Trigonal Y2InGaC2O2 from first principles

Y2InGaC2O2 was built from YAlCO (P63mc; itself a constructed crystal) by replacing Al by Ga, then making a 1 + 1 superlattice of Ga and In (0001) planes (on the ordered crystal's own axes).

How was it computed?
HSE06: hybrid DFT (VASP), gave the structure
r2SCAN: meta-GGA DFT (VASP), relaxed for itself
MACE-MPA-0: machine-learned potential, relaxed for itself

Computing times, on virtual CPUs of a shared AMD EPYC server
Method | k-points | One run
HSE06 (VASP) | 5×5×2 | 13 min on 16 CPUs
r2SCAN (VASP) | 8×8×3 | 2.6 min on 1 CPU
SCAN (VASP) | 8×8×3 | 3.1 min on 1 CPU
TASK (VASP) | 8×8×3 | 11 min on 1 CPU
HSE12s (VASP) | 5×5×1 | 6.6 min on 4 CPUs
MACE-MPA-0 | n/a | under 1 s on 1 CPU
One run is the wall time to compute the 8-atom cell from scratch, at fixed geometry with those k-points, plus any analysis of its bands, orbitals and charges, which differs between methods. Semilocal runs correct the energies, forces and stresses of HSE06 (VASP) for a coarse k-mesh, and a single run's time leaves them out.

The formation energy's elemental references include diamond-cubic C. The HSE06 k-mesh is coarse, which can put its gap about 0.05 eV off.

Where are the atoms?
The crystal is trigonal (P3m1). Its primitive cell in extended XYZ format, in Å:
8
Lattice="3.5286 0 0 -1.7643 3.0558 0 0 0 10.8028" pbc="T T T"
C 0 2.037 7.06
C 1.764 1.019 1.381
O 0 0 4.472
O 0 0 9.667
In 0 0 2.309
Ga 0 0 7.753
Y 0 2.037 10.672
Y 1.764 1.019 5.508

Y has 3 C at 2.54 to 2.56 and 3 O at 2.27 to 2.29 Å; In has 3 C at 2.24 and 1 O at 2.16 Å; Ga has 3 C at 2.15 and 1 O at 1.91 Å.

What does the calculation predict?
Property | HSE06 | r2SCAN | MACE-MPA-0
Band gap (eV) | 2.26 | 1.69 | n/a
Formation energy (eV/atom) | −1.352 | −1.461 | −1.266
Volume per atom (Å³) | 14.56 | 14.70 | 15.18
Bulk modulus (GPa) | n/a | n/a | 105
Harmonic-mean hole mass (m_e) | n/a | 0.57 | n/a
Shear modulus (GPa) | n/a | n/a | 53

In HSE06 the gap is indirect. PBEsol in the program VASP disagrees on the shear modulus, giving 79 GPa. RPA@r2SCAN in the program VASP has no result, as it didn't converge within the allowed steps.

What is known of its stability?
At 0 K, PBEsol in the program VASP finds no imaginary vibration at the zone centre.